Relaxed structures from a DFT study of interstitial O in amorphous In-Zn oxide (In:Zn = 1:3)

They can include metastable forms and reference structures, such as a clean host or a free molecule. Learned potentials proposed many of the starting structures, and made any amorphous part.

A periodic cell (In18O81Zn54), relaxed in r2SCAN:
153
Lattice="12.3486 0 0 0 12.3486 0 0 0 12.3486" pbc="T T T"
O 6.037 6.875 0.129
O 7.366 10.889 0.096
In 12.346 11.61 0.148
In 5.784 1.807 0.308
O 3.455 5.237 0.268
In 7.133 8.727 0.312
O 0.996 7.461 0.429
In 11.607 2.316 0.472
O 4.547 0.034 0.551
O 7.897 1.385 0.563
O 3.314 2.538 0.65
O 11.469 9.85 0.616
O 0.926 1.012 0.922
Zn 12.34 5.882 1.15
O 9.002 7.951 1.088
O 0.448 3.991 1.314
Zn 4.499 6.545 1.25
O 7.998 5.14 1.494
O 3.405 8.166 1.579
Zn 4.105 3.977 1.748
Zn 9.928 9.645 1.663
Zn 9.644 4.072 1.762
O 5.763 2.877 2.141
Zn 1.45 8.267 2.101
Zn 7.09 11.254 2.055
Zn 9.015 1.105 2.217
O 9.042 11.448 2.227
O 10.49 2.353 2.275
In 1.689 2.523 2.366
O 6.681 9.272 2.393
Zn 4.03 12.108 2.404
Zn 8.897 6.655 2.595
Zn 6.675 4.482 2.68
O 0.119 6.815 3.014
In 4.77 8.786 3.014
O 5.043 5.83 3.089
O 5.903 12.249 3.173
O 2.653 0.818 3.323
O 10.125 5.188 3.296
O 0.966 9.595 3.346
O 3.199 3.653 3.426
Zn 6.553 1.697 3.543
O 11.798 12.256 3.454
O 10.017 9.311 3.591
O 3.818 10.541 3.572
Zn 1.212 11.665 3.798
Zn 11.342 1.714 3.936
Zn 10.215 11.303 3.9
O 8.382 1.654 3.975
Zn 8.022 9.166 3.955
O 0.473 3.011 4.135
In 12.151 5.025 4.078
O 8.043 7.273 4.273
In 11.768 8.373 4.355
Zn 3.775 2.084 4.471
O 7.297 4.599 4.525
Zn 6.325 6.391 4.51
Zn 3.561 5.252 4.565
O 3.961 8.016 4.753
Zn 2.468 9.385 4.763
Zn 5.269 11.225 4.76
Zn 9.208 4.511 4.981
O 5.605 2.079 5.215
O 1.668 5.29 5.266
O 6.66 9.9 5.252
O 1.756 11.134 5.62
Zn 8.767 1.474 5.828
O 10.768 1.619 5.794
Zn 1.475 3.366 5.835
O 0.998 8.443 5.824
O 9.622 11.256 5.75
O 10.983 4.765 5.883
O 10.485 7.811 6.001
Zn 5.305 8.59 6.118
O 2.846 2.053 6.186
In 6.488 3.726 6.223
O 4.485 4.569 6.265
O 6.275 6.907 6.374
Zn 8.261 7.497 6.385
Zn 2.76 0.115 6.542
Zn 1.553 6.768 6.526
Zn 7.82 10.868 6.536
O 4.637 11.721 6.533
O 8.609 3.346 6.676
Zn 5.755 0.897 6.752
Zn 10.193 9.54 6.773
Zn 10.935 12.337 6.875
Zn 0.896 10.075 6.979
O 7.629 0.42 7.119
In 11.139 3.115 7.254
Zn 10.737 6.236 7.275
Zn 3.678 3.159 7.57
O 8.41 9.282 7.582
O 4.347 8.986 7.679
O 11.502 10.652 7.677
O 0.932 3.36 7.811
In 4.968 5.974 7.838
O 8.825 6.329 7.848
O 2.887 6.402 7.948
O 0.172 6.482 8.043
Zn 5.004 10.638 8.223
O 5.095 1.901 8.271
O 6.482 4.346 8.26
O 2.092 0.163 8.355
O 11.218 1.271 8.383
In 8.533 4.331 8.743
Zn 1.557 5.089 8.677
O 1.49 9.325 8.705
O 10.62 4.434 8.806
Zn 3.073 8.163 8.808
Zn 12.326 8.082 8.956
In 0.825 1.567 9.236
In 7.542 0.561 9.256
Zn 7.747 7.054 9.334
O 6.621 10.976 9.282
Zn 3.941 0.857 9.413
O 3.754 4.039 9.371
O 5.848 6.945 9.388
Zn 8.246 9.869 9.475
Zn 11.017 10.774 9.616
Zn 5.609 3.313 9.711
O 8.661 2.283 9.776
O 3.991 11.278 9.831
In 1.932 10.972 9.885
O 9.229 11.65 9.988
Zn 10.424 1.249 10.193
O 11.191 8.902 10.158
O 0.11 11.895 10.355
O 2.545 1.626 10.578
O 1.244 5.017 10.635
O 8.41 5.554 10.602
O 5.934 0.958 10.671
O 12.027 2.572 10.72
In 11.389 4.611 10.727
O 8.161 8.411 10.746
O 3.098 7.943 10.772
Zn 5.044 7.663 10.885
In 2.79 3.649 11.255
In 5.581 11.27 11.255
O 6.385 3.55 11.499
Zn 8.362 2.864 11.649
Zn 2.182 6.479 11.613
Zn 9.367 7.045 11.614
O 11.133 6.34 11.906
Zn 11.861 8.314 11.855
O 5.157 9.363 11.931
Zn 7.085 5.309 12.041
O 10.59 0.524 12.119
O 2.073 10.899 12.067
Zn 8.871 12.031 12.139
O 10.039 3.687 12.202
Zn 2.709 0.649 12.335
Zn 3.192 9.318 12.29
